Relaxed structures from a DFT study of gaseous IrCp2; name: bis(cyclopentadienyl)iridium

They can include metastable forms and fragments. An ion may have rearranged or come apart. Learned potentials proposed many of the starting structures.

The neutral form of IrCp2 (10 C, 10 H and 1 Ir atoms, doublet), relaxed in ωB97X-D3(BJ):
21
pbc="F F F"
Ir -0.001 0.001 0
C -0.305 -0.526 2.127
C -0.928 0.727 1.872
C -1.99 0.493 0.921
C -2.119 -0.909 0.702
C -0.99 -1.516 1.329
H 0.525 -0.713 2.805
H -0.668 1.685 2.318
H -2.657 1.262 0.532
H -2.826 -1.397 0.034
H -0.748 -2.578 1.313
C 0.919 -0.722 -1.877
C 0.305 0.537 -2.123
C 1.002 1.518 -1.323
C 2.125 0.899 -0.701
C 1.983 -0.502 -0.926
H 0.65 -1.676 -2.328
H -0.525 0.735 -2.799
H 0.768 2.582 -1.301
H 2.836 1.377 -0.03
H 2.646 -1.278 -0.543

The cation of IrCp2 (10 C, 10 H and 1 Ir atoms, charge +1, singlet), relaxed in ωB97X-D3(BJ):
21
pbc="F F F"
Ir 0.001 0 0
C -0.239 -0.496 2.108
C -0.874 0.761 1.844
C -1.915 0.539 0.885
C -1.923 -0.856 0.555
C -0.888 -1.496 1.311
H 0.593 -0.662 2.791
H -0.61 1.719 2.292
H -2.581 1.298 0.475
H -2.596 -1.344 -0.15
H -0.635 -2.556 1.284
C 0.846 -0.743 -1.865
C 0.238 0.534 -2.098
C 0.916 1.501 -1.285
C 1.942 0.822 -0.55
C 1.898 -0.565 -0.908
H 0.555 -1.685 -2.329
H -0.596 0.733 -2.77
H 0.688 2.566 -1.233
H 2.631 1.279 0.16
H 2.548 -1.348 -0.518

The anion of IrCp2 (10 C, 10 H and 1 Ir atoms, charge -1, singlet), relaxed in ωB97X-D3(BJ):
21
pbc="F F F"
Ir 0.01 -0.231 0.191
C -0.584 -0.878 2.298
C -0.946 0.494 2.048
C -1.96 0.54 1.034
C -2.095 -0.804 0.55
C -1.299 -1.686 1.365
H 0.114 -1.227 3.059
H -0.572 1.354 2.606
H -2.479 1.423 0.666
H -2.759 -1.122 -0.254
H -1.251 -2.771 1.275
C 1.703 -0.576 -0.807
C 0.676 -0.442 -1.855
C 0.809 0.926 -2.453
C 1.486 1.69 -1.568
C 1.804 0.83 -0.382
H 2.406 -1.402 -0.631
H 0.36 -1.293 -2.472
H 0.351 1.252 -3.393
H 1.691 2.763 -1.645
H 2.535 1.161 0.366
